Relaxed point defects in PtFe3 (P4/mbm)

Each is one defect in a periodic cell, named by the atoms that it adds and removes. Nearby atoms may have rearranged, and its site needn't be the most stable one. Unless it was free, the lattice is the bulk crystal's, which may come from another functional.

One interstitial H atom (Fe24HPt8, net moment 73.6 μB), relaxed in r2SCAN with the lattice free:
33
Lattice="0 0 7.7545 5.1675 5.1674 -19.3863 -5.2451 5.2451 19.3863" pbc="T T T"
Fe 3.817 3.922 -13.552
Fe 3.741 3.998 -9.674
Fe 2.559 5.18 -7.733
Pt 2.541 7.787 -7.737
H 2.559 5.18 -5.797
Fe 2.559 5.18 -3.861
Pt 2.541 7.787 -3.857
Fe 1.147 3.767 -1.92
Fe 1.378 6.361 -1.92
Fe 1.122 8.973 -1.92
Fe -0.024 2.596 0.019
Fe -0.063 7.802 0.019
Pt -0.078 10.407 0.02
Fe 1.133 3.754 1.957
Fe 1.302 6.437 1.957
Fe 1.107 8.988 1.957
Fe -0.024 2.596 3.896
Pt -0.048 5.198 3.897
Fe -0.063 7.802 3.896
Pt -0.078 10.407 3.895
Fe -1.182 1.438 5.835
Fe -1.452 4.022 5.835
Fe -1.234 6.617 5.835
Pt -0.048 5.198 7.772
Fe -1.196 1.425 9.712
Fe -1.45 4.024 9.712
Fe -1.249 6.632 9.712
Pt -2.667 7.817 11.649
Fe -2.647 5.219 11.651
Fe -2.647 5.219 15.528
Pt -2.668 7.817 15.529
Fe -3.844 6.413 17.467
Fe -3.842 6.415 21.344
